Relaxed surfaces of NiB (Cmcm)

Miller indices refer to the conventional cell with roughly a = 2.9 Å, b = 7.3 Å, c = 3.0 Å. A slab's termination, or an adsorbate's site, needn't be the most stable one. Unless it was free, the lattice is the bulk crystal's, which may come from another functional.

A (010) slab (4 B and 4 Ni atoms), relaxed in RPBE:
8
Lattice="2.9739 0 0 0 2.9996 0 0 0 19.8624" pbc="T T F"
Ni 0 0.75 7.108
B 1.487 2.25 7.54
B 1.487 0.75 8.549
Ni 0 2.25 9.19
Ni 1.487 0.75 10.672
B 0 2.25 11.313
B 0 0.75 12.323
Ni 1.487 2.25 12.754

A (010) slab with C added as an adsorbate (16 B, 1 C and 16 Ni atoms), relaxed in RPBE with the first 16 atoms held:
33
Lattice="0 5.9992 0 -5.9477 -2.9996 0 0 0 19.8624" pbc="T T F"
Ni -2.974 0.75 5.858
Ni 0 0.75 5.858
Ni -2.974 3.75 5.858
Ni 0 3.75 5.858
B -4.461 -0.75 6.29
B -1.487 -0.75 6.29
B -4.461 2.25 6.29
B -1.487 2.25 6.29
B -4.461 -2.25 7.299
B -4.461 0.75 7.299
B -1.487 0.75 7.299
B -1.487 3.75 7.299
Ni -2.974 -0.75 7.94
Ni -2.974 2.25 7.94
Ni 0 2.25 7.94
Ni 0 5.249 7.94
Ni -1.498 0.747 9.429
Ni -4.45 0.754 9.429
Ni -4.449 3.746 9.429
Ni -1.498 3.753 9.429
B -2.993 -0.751 10.03
B -2.955 2.249 10.03
B 0 5.25 10.032
B 0 2.25 10.116
B -2.97 0.747 11.071
B -2.977 3.747 11.071
B 0 0.697 11.16
B 0 3.805 11.161
Ni -4.472 -0.749 11.493
Ni -1.475 2.251 11.493
C 0 5.251 11.704
Ni -1.93 -0.757 11.838
Ni -4.018 2.243 11.838

A (010) slab with C added as an adsorbate (16 B, 1 C and 16 Ni atoms), relaxed in RPBE with the first 16 atoms held:
33
Lattice="0 5.9992 0 -5.9477 -2.9996 0 0 0 19.8624" pbc="T T F"
Ni -2.974 0.75 5.858
Ni 0 0.75 5.858
Ni -2.974 3.75 5.858
Ni 0 3.75 5.858
B -4.461 -0.75 6.29
B -1.487 -0.75 6.29
B -4.461 2.25 6.29
B -1.487 2.25 6.29
B -4.461 -2.25 7.299
B -4.461 0.75 7.299
B -1.487 0.75 7.299
B -1.487 3.75 7.299
Ni -2.974 -0.75 7.94
Ni -2.974 2.25 7.94
Ni 0 2.25 7.94
Ni 0 5.249 7.94
Ni -4.476 -2.25 9.426
Ni -4.434 0.75 9.4
Ni -1.459 0.75 9.375
Ni -1.596 3.749 9.561
B -0.008 2.239 9.965
B -0.008 5.261 9.965
B -2.932 -0.748 10.13
B -2.932 2.249 10.131
B -2.846 0.75 11.017
B -0.088 3.749 11.014
B -3.07 3.751 11.275
Ni -4.559 -0.575 11.481
Ni -4.559 2.075 11.481
Ni -1.198 -0.528 11.562
Ni -1.197 2.027 11.562
B -5.642 -2.25 12.315
C -4.128 3.75 12.371

A (010) slab (16 B and 16 Ni atoms), relaxed in RPBE with the first 16 atoms held:
32
Lattice="0 5.9992 0 -5.9477 -2.9996 0 0 0 19.8624" pbc="T T F"
Ni -2.974 0.75 5.858
Ni 0 0.75 5.858
Ni -2.974 3.75 5.858
Ni 0 3.75 5.858
B -4.461 -0.75 6.29
B -1.487 -0.75 6.29
B -4.461 2.25 6.29
B -1.487 2.25 6.29
B -4.461 -2.25 7.299
B -4.461 0.75 7.299
B -1.487 0.75 7.299
B -1.487 3.75 7.299
Ni -2.974 -0.75 7.94
Ni -2.974 2.25 7.94
Ni 0 2.25 7.94
Ni 0 5.249 7.94
Ni -4.465 -2.25 9.423
Ni -4.461 0.75 9.422
Ni -1.483 0.75 9.423
Ni -1.487 3.749 9.421
B -2.974 -0.749 10.067
B -2.974 2.251 10.069
B 0 2.252 10.066
B 0 5.248 10.066
B 0 0.749 11.07
B -2.973 0.75 11.067
B 0 3.749 11.071
B -2.975 3.751 11.068
Ni -4.461 -0.75 11.507
Ni -1.487 -0.751 11.506
Ni -1.486 2.249 11.507
Ni -4.461 2.25 11.507
